Relaxed structures from a DFT study of the gas-phase reaction RuO4 + Si(OH)(CH3)(OSiH3)2 → RuO3(OSi(CH3)(OSiH3)2)(OH); second reactant: a molecular model of a silanol beside a methyl, surface modeled: a low-k organosilicate

They can include metastable forms and fragments. Learned potentials proposed many of the starting structures.

A free molecule (1 C, 10 H, 7 O, 1 Ru and 3 Si atoms, singlet), relaxed in ωB97X-D3(BJ):
22
pbc="F F F"
Ru -1.909 1.074 0.733
C 0.723 -2.249 -1.402
H 1.778 -2.411 -1.67
H 0.375 -3.119 -0.826
H 0.134 -2.188 -2.33
Si 0.553 -0.697 -0.419
O -1.035 -0.525 -0.017
O 1.065 0.588 -1.277
Si 0.61 1.784 -2.296
H -0.426 1.292 -3.24
H 1.802 2.231 -3.057
H 0.062 2.928 -1.522
O 1.455 -0.79 0.932
Si 1.422 -0.446 2.532
H 2.232 -1.466 3.242
H 0.024 -0.5 3.037
H 1.987 0.901 2.79
O -2.793 -0.392 1.534
H -2.349 -1.161 1.131
O -2.393 1.571 -0.759
O -0.411 1.671 1.108
O -2.902 1.904 1.776
